Relaxed structures from a DFT study of Zn on Ir's site at the 1/2⟨110⟩ 60° dislocation in Ir (Fm-3m)

They can include metastable forms and reference structures, such as a clean host or a free molecule. Learned potentials proposed many of the starting structures, and made any amorphous part.

The defect in the dipole's cell (Ir629Zn), relaxed in PBEsol with the first 426 atoms held:
630
Lattice="41.2196 0 -0.6772 1.2199 26.5685 0.7014 0 0 8.1259" pbc="T T T"
Ir 24.336 1.26 -0.314
Ir 26.027 3.374 -0.24
Ir 32.51 5.323 -0.163
Ir 27.737 5.492 -0.171
Ir 22.82 5.698 -0.175
Ir 40.429 3.069 -0.131
Ir 37.247 5.254 -0.142
Ir 34.148 7.5 -0.118
Ir 38.822 7.468 -0.115
Ir 29.502 7.641 -0.119
Ir 24.94 7.872 -0.109
Ir 20.484 8.04 -0.073
Ir 35.735 9.694 -0.085
Ir 40.367 9.702 -0.11
Ir 31.114 9.81 -0.072
Ir 26.536 10.019 -0.053
Ir 16.011 7.983 0.024
Ir 21.998 10.23 -0.01
Ir 28.119 12.183 -0.007
Ir 23.564 12.403 0.025
Ir 17.475 10.246 0.074
Ir 19.005 12.484 0.07
Ir 25.146 14.57 0.064
Ir 15.953 14.682 0.139
Ir 20.551 14.695 0.09
Ir 22.118 16.889 0.12
Ir 12.946 10.178 0.213
Ir 14.444 12.432 0.158
Ir 11.351 14.57 0.23
Ir 23.715 19.074 0.159
Ir 11.497 7.925 0.259
Ir 9.859 12.287 0.304
Ir 23.893 25.694 0.313
Ir 8.376 9.992 0.387
Ir 5.27 12.09 0.448
Ir 6.76 14.384 0.36
Ir 2.274 7.549 0.544
Ir 6.922 7.704 0.468
Ir 3.773 9.811 0.503
Ir 2.463 0.949 0.604
Ir 3.997 3.19 0.607
Ir 0.762 5.301 0.563
Ir 5.506 5.436 0.586
Ir 0.671 11.952 0.553
Ir 7.292 1.122 0.678
Ir 8.803 3.365 0.669
Ir 10.305 5.602 0.677
Ir 12.145 1.304 0.775
Ir 17.028 1.386 0.948
Ir 13.699 3.519 0.879
Ir 21.9 1.357 1.022
Ir 18.641 3.585 1.041
Ir 23.597 3.489 1.104
Ir 15.245 5.711 1.092
Ir 34.88 5.274 1.2
Ir 39.614 5.263 1.228
Ir 30.131 5.398 1.186
Ir 25.317 5.599 1.183
Ir 20.22 5.746 1.175
Ir 36.484 7.469 1.239
Ir 41.159 7.496 1.235
Ir 31.819 7.558 1.235
Ir 27.206 7.746 1.238
Ir 18.258 8.008 1.315
Ir 22.705 7.995 1.259
Ir 33.421 9.737 1.276
Ir 38.051 9.682 1.26
Ir 28.818 9.905 1.289
Ir 24.265 10.141 1.319
Ir 19.733 10.259 1.379
Ir 25.842 12.299 1.363
Ir 21.284 12.469 1.398
Ir 22.851 14.649 1.43
Ir 5.482 23.209 1.39
Ir 6.988 25.452 1.382
Ir 13.752 7.978 1.495
Ir 15.216 10.219 1.49
Ir 16.726 12.467 1.462
Ir 13.652 14.636 1.533
Ir 18.251 14.704 1.465
Ir 24.428 16.827 1.468
Ir 15.171 16.891 1.512
Ir 19.802 16.921 1.481
Ir 12.038 19.034 1.535
Ir 16.707 19.131 1.51
Ir 21.382 19.122 1.511
Ir 8.789 21.141 1.481
Ir 13.537 21.285 1.504
Ir 18.272 21.353 1.531
Ir 10.291 23.387 1.456
Ir 15.081 23.522 1.514
Ir 11.82 25.629 1.454
Ir 12.154 12.372 1.579
Ir 9.054 14.484 1.645
Ir 10.546 16.768 1.584
Ir 7.398 18.868 1.626
Ir 23.007 21.306 1.554
Ir 24.653 23.467 1.613
Ir 19.867 23.557 1.579
Ir 16.652 25.742 1.564
Ir 21.483 25.749 1.647
Ir 9.222 7.81 1.74
Ir 10.664 10.097 1.656
Ir 7.565 12.187 1.735
Ir 5.95 16.577 1.71
Ir 6.079 9.893 1.807
Ir 4.466 14.286 1.794
Ir 1.602 3.119 1.934
Ir 3.131 5.362 1.928
Ir 4.603 7.618 1.871
Ir 1.461 9.747 1.895
Ir 2.972 12.011 1.86
Ir 4.875 1.031 1.997
Ir 6.399 3.274 1.99
Ir 7.892 5.521 1.958
Ir 9.719 1.218 2.072
Ir 11.224 3.461 2.081
Ir 14.583 1.353 2.225
Ir 19.468 1.397 2.347
Ir 16.165 3.555 2.34
Ir 12.782 5.647 2.277
Ir 24.336 1.26 2.395
Ir 21.138 3.581 2.435
Ir 26.027 3.374 2.469
Ir 32.51 5.323 2.546
Ir 27.737 5.492 2.538
Ir 17.706 5.741 2.507
Ir 22.82 5.698 2.534
Ir 40.429 3.069 2.577
Ir 37.247 5.254 2.567
Ir 34.148 7.5 2.59
Ir 38.822 7.468 2.594
Ir 29.502 7.641 2.589
Ir 24.94 7.872 2.6
Ir 20.484 8.04 2.636
Ir 35.735 9.694 2.624
Ir 40.367 9.702 2.598
Ir 31.114 9.81 2.636
Ir 16.011 7.983 2.732
Ir 26.536 10.019 2.656
Ir 21.998 10.23 2.698
Ir 28.119 12.183 2.702
Ir 23.564 12.403 2.733
Ir 4.559 25.355 2.693
Ir 17.475 10.246 2.783
Ir 19.005 12.484 2.778
Ir 25.146 14.57 2.772
Ir 15.953 14.682 2.848
Ir 20.551 14.695 2.799
Ir 17.486 16.921 2.847
Ir 22.118 16.889 2.828
Ir 6.395 21.055 2.807
Ir 11.166 21.22 2.848
Ir 7.888 23.301 2.78
Ir 12.688 23.464 2.837
Ir 9.407 25.544 2.772
Ir 12.946 10.178 2.922
Ir 14.444 12.432 2.867
Ir 11.351 14.57 2.938
Ir 12.857 16.839 2.896
Ir 9.711 18.96 2.923
Ir 14.371 19.093 2.871
Ir 19.045 19.142 2.863
Ir 23.715 19.074 2.867
Ir 15.905 21.333 2.87
Ir 20.639 21.343 2.898
Ir 17.475 23.554 2.904
Ir 14.233 25.7 2.857
Ir 11.497 7.925 2.968
Ir 9.859 12.287 3.013
Ir 8.244 16.68 2.993
Ir 22.258 23.529 2.953
Ir 23.893 25.694 3.022
Ir 19.07 25.762 2.969
Ir 8.376 9.992 3.096
Ir 6.76 14.384 3.069
Ir 5.106 18.754 3.079
Ir 6.922 7.704 3.177
Ir 3.773 9.811 3.212
Ir 5.27 12.09 3.156
Ir 2.463 0.949 3.312
Ir 3.997 3.19 3.316
Ir 0.762 5.301 3.272
Ir 5.506 5.436 3.295
Ir 2.274 7.549 3.253
Ir 0.671 11.952 3.262
Ir 7.292 1.122 3.386
Ir 8.803 3.365 3.377
Ir 10.305 5.602 3.386
Ir 12.145 1.304 3.484
Ir 13.699 3.519 3.587
Ir 17.028 1.386 3.657
Ir 21.9 1.357 3.731
Ir 18.641 3.585 3.749
Ir 23.597 3.489 3.813
Ir 15.245 5.711 3.801
Ir 34.88 5.274 3.908
Ir 39.614 5.263 3.937
Ir 30.131 5.398 3.894
Ir 25.317 5.599 3.892
Ir 20.22 5.746 3.883
Ir 36.484 7.469 3.947
Ir 41.159 7.496 3.944
Ir 31.819 7.558 3.943
Ir 27.206 7.746 3.947
Ir 18.258 8.008 4.023
Ir 22.705 7.995 3.968
Ir 33.421 9.737 3.985
Ir 38.051 9.682 3.968
Ir 28.818 9.905 3.998
Ir 24.265 10.141 4.028
Ir 19.733 10.259 4.088
Ir 25.842 12.299 4.071
Ir 21.284 12.469 4.106
Ir 22.851 14.649 4.139
Ir 5.482 23.209 4.098
Ir 6.988 25.452 4.091
Ir 13.752 7.978 4.203
Ir 15.216 10.219 4.199
Ir 16.726 12.467 4.17
Ir 13.652 14.636 4.241
Ir 18.251 14.704 4.174
Ir 24.428 16.827 4.177
Ir 15.171 16.891 4.221
Ir 19.802 16.921 4.19
Ir 12.038 19.034 4.244
Ir 16.707 19.132 4.218
Ir 21.382 19.122 4.219
Ir 8.789 21.141 4.19
Ir 13.537 21.285 4.213
Ir 18.272 21.353 4.239
Ir 10.291 23.387 4.164
Ir 15.081 23.522 4.222
Ir 11.82 25.629 4.163
Ir 12.154 12.372 4.288
Ir 10.546 16.768 4.292
Ir 7.398 18.868 4.335
Ir 23.007 21.306 4.263
Ir 24.653 23.467 4.322
Ir 19.867 23.557 4.287
Ir 16.652 25.742 4.273
Ir 9.222 7.81 4.449
Ir 10.664 10.097 4.365
Ir 7.565 12.187 4.444
Ir 9.054 14.484 4.353
Ir 5.95 16.577 4.419
Ir 21.483 25.749 4.355
Ir 6.079 9.893 4.516
Ir 4.466 14.286 4.503
Ir 1.602 3.119 4.642
Ir 3.131 5.362 4.637
Ir 4.603 7.618 4.579
Ir 1.461 9.747 4.604
Ir 2.972 12.011 4.569
Ir 4.875 1.031 4.705
Ir 6.399 3.274 4.699
Ir 7.892 5.521 4.667
Ir 9.719 1.218 4.78
Ir 11.224 3.461 4.79
Ir 14.583 1.353 4.933
Ir 16.165 3.555 5.048
Ir 12.782 5.647 4.985
Ir 24.336 1.26 5.103
Ir 19.468 1.397 5.056
Ir 21.138 3.581 5.144
Ir 26.027 3.374 5.178
Ir 27.737 5.492 5.246
Ir 17.706 5.741 5.216
Ir 22.82 5.698 5.243
Ir 40.429 3.069 5.286
Ir 32.51 5.323 5.254
Ir 37.247 5.254 5.275
Ir 34.148 7.5 5.299
Ir 38.822 7.468 5.302
Ir 29.502 7.641 5.298
Ir 24.94 7.872 5.308
Ir 20.484 8.04 5.344
Ir 35.735 9.694 5.333
Ir 40.367 9.702 5.307
Ir 31.114 9.81 5.345
Ir 16.011 7.983 5.441
Ir 26.536 10.019 5.365
Ir 21.998 10.23 5.407
Ir 28.119 12.183 5.411
Ir 23.564 12.403 5.442
Ir 4.559 25.355 5.402
Ir 17.475 10.246 5.492
Ir 19.005 12.484 5.487
Ir 25.146 14.57 5.481
Ir 20.551 14.695 5.508
Ir 22.118 16.889 5.537
Ir 6.395 21.055 5.516
Ir 7.888 23.301 5.489
Ir 12.688 23.464 5.546
Ir 9.407 25.544 5.481
Ir 12.946 10.178 5.63
Ir 14.444 12.432 5.576
Ir 11.351 14.57 5.647
Ir 15.953 14.682 5.556
Ir 12.857 16.839 5.605
Ir 17.486 16.921 5.556
Ir 9.711 18.96 5.631
Ir 14.371 19.093 5.58
Ir 19.045 19.142 5.572
Ir 23.715 19.074 5.576
Ir 11.166 21.22 5.557
Ir 15.905 21.333 5.579
Ir 20.639 21.343 5.607
Ir 17.475 23.554 5.613
Ir 14.233 25.7 5.565
Ir 11.497 7.925 5.676
Ir 9.859 12.287 5.722
Ir 8.244 16.68 5.702
Ir 22.258 23.529 5.662
Ir 23.893 25.694 5.73
Ir 19.07 25.762 5.678
Ir 8.376 9.992 5.804
Ir 6.76 14.384 5.778
Ir 5.106 18.754 5.788
Ir 6.922 7.704 5.885
Ir 3.773 9.811 5.921
Ir 5.27 12.09 5.865
Ir 2.463 0.949 6.021
Ir 3.997 3.19 6.024
Ir 0.762 5.301 5.981
Ir 5.506 5.436 6.003
Ir 2.274 7.549 5.961
Ir 0.671 11.952 5.971
Ir 7.292 1.122 6.095
Ir 8.803 3.365 6.086
Ir 10.305 5.602 6.094
Ir 12.145 1.304 6.192
Ir 13.699 3.519 6.296
Ir 17.028 1.386 6.366
Ir 21.9 1.357 6.439
Ir 23.597 3.489 6.521
Ir 18.641 3.585 6.458
Ir 15.245 5.711 6.509
Ir 34.88 5.274 6.617
Ir 39.614 5.263 6.645
Ir 30.131 5.398 6.603
Ir 25.317 5.599 6.6
Ir 20.22 5.746 6.592
Ir 36.484 7.469 6.656
Ir 41.159 7.496 6.652
Ir 31.819 7.558 6.652
Ir 27.206 7.746 6.655
Ir 18.258 8.008 6.732
Ir 22.705 7.995 6.677
Ir 33.421 9.737 6.694
Ir 38.051 9.682 6.677
Ir 28.818 9.905 6.707
Ir 24.265 10.141 6.737
Ir 19.733 10.259 6.796
Ir 25.842 12.299 6.78
Ir 21.284 12.469 6.815
Ir 22.851 14.649 6.848
Ir 5.482 23.209 6.807
Ir 6.988 25.452 6.799
Ir 13.752 7.978 6.912
Ir 15.216 10.219 6.908
Ir 16.726 12.467 6.879
Ir 18.251 14.704 6.882
Ir 24.428 16.827 6.886
Ir 15.171 16.891 6.929
Ir 19.802 16.921 6.899
Ir 16.707 19.132 6.927
Ir 21.382 19.122 6.928
Ir 8.789 21.141 6.899
Ir 13.537 21.285 6.922
Ir 18.272 21.353 6.948
Ir 10.291 23.387 6.873
Ir 15.081 23.522 6.931
Ir 11.82 25.629 6.871
Ir 12.154 12.372 6.997
Ir 13.652 14.636 6.95
Ir 10.546 16.768 7.001
Ir 7.398 18.868 7.043
Ir 12.038 19.034 6.952
Ir 23.007 21.306 6.971
Ir 24.653 23.467 7.03
Ir 19.867 23.557 6.996
Ir 16.652 25.742 6.982
Ir 10.664 10.097 7.074
Ir 9.054 14.484 7.062
Ir 5.95 16.577 7.128
Ir 21.483 25.749 7.064
Ir 9.222 7.81 7.158
Ir 6.079 9.893 7.224
Ir 7.565 12.187 7.153
Ir 4.466 14.286 7.211
Ir 3.131 5.362 7.346
Ir 4.603 7.618 7.288
Ir 1.461 9.747 7.313
Ir 2.972 12.011 7.277
Ir 4.875 1.031 7.414
Ir 1.602 3.119 7.351
Ir 6.399 3.274 7.407
Ir 7.892 5.521 7.376
Ir 9.719 1.218 7.489
Ir 11.224 3.461 7.498
Ir 14.583 1.353 7.642
Ir 12.782 5.647 7.694
Ir 19.468 1.397 7.765
Ir 16.165 3.555 7.757
Ir 21.138 3.581 7.852
Ir 17.706 5.741 7.925
Ir 4.559 25.355 8.11
Ir 6.395 21.055 8.225
Ir 7.888 23.301 8.198
Ir 9.407 25.544 8.19
Ir 12.857 16.839 8.313
Ir 17.486 16.921 8.265
Ir 9.711 18.96 8.34
Ir 14.371 19.093 8.289
Ir 19.045 19.142 8.28
Ir 11.166 21.22 8.266
Ir 15.905 21.333 8.287
Ir 20.639 21.343 8.316
Ir 12.688 23.464 8.254
Ir 17.475 23.554 8.321
Ir 14.233 25.7 8.274
Ir 8.244 16.68 8.411
Ir 22.258 23.529 8.371
Ir 19.07 25.762 8.387
Ir 5.106 18.754 8.497
Ir 34.019 0.866 -0.259
Ir 29.192 1.039 -0.291
Ir 38.841 0.849 -0.191
Ir 35.643 3.056 -0.192
Ir 30.857 3.167 -0.222
Ir 37.292 11.902 -0.064
Ir 38.823 14.134 -0.055
Ir 40.338 16.378 -0.076
Ir 41.804 18.628 -0.058
Ir 32.693 11.984 -0.033
Ir 34.266 14.159 0.002
Ir 29.709 14.353 0.036
Ir 35.822 16.367 0.028
Ir 31.286 16.512 0.079
Ir 26.728 16.741 0.107
Ir 37.308 18.61 0.093
Ir 32.872 18.662 0.137
Ir 28.341 18.902 0.156
Zn 35.209 20.871 0.208
Ir 30.159 21.053 0.211
Ir 25.381 21.24 0.206
Ir 40.249 20.882 0.273
Ir 36.869 23.02 0.347
Ir 31.918 23.152 0.284
Ir 27.054 23.38 0.269
Ir 28.731 25.499 0.338
Ir 3.664 16.476 0.445
Ir 38.484 25.222 0.433
Ir 33.599 25.269 0.367
Ir 2.171 14.21 0.516
Ir 41.784 23.074 0.468
Ir 36.428 0.844 1.123
Ir 31.61 0.939 1.077
Ir 26.766 1.151 1.052
Ir 33.253 3.095 1.145
Ir 28.449 3.265 1.123
Ir 38.034 3.048 1.187
Ir 34.992 11.924 1.308
Ir 39.59 11.915 1.265
Ir 30.401 12.074 1.334
Ir 36.546 14.123 1.33
Ir 41.103 14.161 1.254
Ir 38.079 16.359 1.336
Ir 3.973 20.986 1.341
Ir 2.134 25.28 1.272
Ir 31.986 14.239 1.373
Ir 27.43 14.465 1.405
Ir 33.555 16.402 1.409
Ir 39.549 18.617 1.394
Ir 29.014 16.632 1.45
Ir 35.086 18.579 1.46
Ir 30.623 18.791 1.504
Ir 26.036 19 1.513
Ir 32.555 20.923 1.574
Ir 37.825 20.862 1.598
Ir 27.76 21.152 1.563
Ir 29.467 23.277 1.63
Ir 34.327 23.041 1.672
Ir 39.33 23.046 1.748
Ir 36.026 25.208 1.746
Ir 31.161 25.383 1.705
Ir 26.309 25.605 1.682
Ir 40.917 25.247 1.849
Ir 0.052 0.89 1.905
Ir 1.385 16.41 1.884
Ir 2.839 18.653 1.851
Ir 34.021 0.869 2.449
Ir 29.189 1.041 2.416
Ir 1.492 20.937 2.426
Ir 38.85 0.856 2.52
Ir 35.643 3.055 2.516
Ir 30.857 3.165 2.488
Ir 37.292 11.902 2.645
Ir 40.338 16.38 2.632
Ir 41.806 18.626 2.649
Ir 32.692 11.983 2.675
Ir 38.823 14.135 2.655
Ir 34.265 14.155 2.708
Ir 29.709 14.352 2.744
Ir 35.822 16.348 2.73
Ir 3.05 23.117 2.666
Ir 31.289 16.513 2.788
Ir 26.727 16.739 2.815
Ir 32.867 18.649 2.844
Ir 37.301 18.6 2.798
Ir 28.34 18.9 2.864
Ir 35.253 20.866 2.907
Ir 30.144 21.051 2.927
Ir 25.376 21.24 2.916
Ir 40.269 20.887 2.987
Ir 36.832 23.005 3.039
Ir 31.894 23.152 2.998
Ir 27.051 23.381 2.978
Ir 28.731 25.5 3.046
Ir 38.467 25.212 3.14
Ir 33.595 25.272 3.081
Ir 2.171 14.21 3.224
Ir 3.664 16.476 3.154
Ir 41.793 23.083 3.175
Ir 36.431 0.843 3.83
Ir 31.618 0.921 3.787
Ir 26.765 1.152 3.761
Ir 28.448 3.263 3.831
Ir 38.033 3.048 3.896
Ir 33.25 3.095 3.853
Ir 34.993 11.926 4.016
Ir 39.59 11.915 3.973
Ir 30.401 12.073 4.043
Ir 36.542 14.141 4.041
Ir 41.104 14.16 3.962
Ir 38.082 16.363 4.043
Ir 2.135 25.281 3.981
Ir 31.985 14.239 4.082
Ir 27.431 14.466 4.114
Ir 33.556 16.398 4.119
Ir 39.55 18.62 4.102
Ir 3.972 20.984 4.052
Ir 29.014 16.631 4.159
Ir 35.086 18.568 4.174
Ir 30.619 18.787 4.212
Ir 26.036 19 4.222
Ir 32.634 20.934 4.275
Ir 37.797 20.865 4.295
Ir 27.767 21.153 4.272
Ir 29.464 23.279 4.339
Ir 34.352 23.024 4.378
Ir 31.152 25.387 4.413
Ir 26.308 25.605 4.391
Ir 39.33 23.044 4.455
Ir 36.032 25.21 4.457
Ir 0.051 0.889 4.614
Ir 1.385 16.409 4.593
Ir 2.84 18.652 4.559
Ir 40.913 25.245 4.556
Ir 29.19 1.04 5.127
Ir 1.471 20.936 5.13
Ir 34.023 0.869 5.16
Ir 38.849 0.856 5.227
Ir 35.642 3.056 5.226
Ir 30.856 3.167 5.194
Ir 40.339 16.378 5.341
Ir 37.291 11.904 5.351
Ir 32.692 11.983 5.384
Ir 38.823 14.135 5.362
Ir 34.264 14.154 5.42
Ir 35.823 16.348 5.443
Ir 41.808 18.621 5.357
Ir 3.049 23.115 5.373
Ir 29.709 14.352 5.453
Ir 31.288 16.512 5.498
Ir 26.727 16.74 5.525
Ir 37.3 18.602 5.512
Ir 32.864 18.648 5.552
Ir 28.34 18.9 5.573
Ir 35.268 20.853 5.638
Ir 30.144 21.051 5.62
Ir 25.377 21.239 5.622
Ir 40.269 20.885 5.692
Ir 31.899 23.153 5.698
Ir 27.051 23.381 5.686
Ir 36.828 23.005 5.774
Ir 38.467 25.213 5.848
Ir 33.595 25.27 5.788
Ir 28.732 25.499 5.756
Ir 2.171 14.211 5.933
Ir 3.664 16.476 5.862
Ir 41.792 23.081 5.887
Ir 36.428 0.843 6.538
Ir 31.609 0.94 6.495
Ir 26.765 1.151 6.47
Ir 28.448 3.265 6.54
Ir 38.034 3.048 6.605
Ir 33.253 3.095 6.562
Ir 34.992 11.924 6.725
Ir 39.589 11.915 6.682
Ir 41.103 14.161 6.67
Ir 2.136 25.281 6.689
Ir 30.4 12.073 6.751
Ir 36.545 14.123 6.75
Ir 31.984 14.237 6.792
Ir 27.43 14.465 6.823
Ir 33.554 16.397 6.829
Ir 38.079 16.361 6.753
Ir 39.55 18.618 6.808
Ir 3.976 20.985 6.76
Ir 29.013 16.632 6.867
Ir 35.08 18.555 6.878
Ir 30.623 18.794 6.922
Ir 26.036 19 6.93
Ir 32.541 20.92 6.975
Ir 37.819 20.858 6.99
Ir 27.76 21.152 6.981
Ir 29.467 23.277 7.049
Ir 34.348 23.025 7.089
Ir 31.161 25.382 7.121
Ir 26.309 25.605 7.099
Ir 39.328 23.044 7.162
Ir 36.025 25.205 7.168
Ir 0.051 0.89 7.323
Ir 1.385 16.41 7.303
Ir 2.839 18.653 7.268
Ir 40.918 25.245 7.264
Ir 1.489 20.936 7.839
Ir 3.047 23.116 8.082
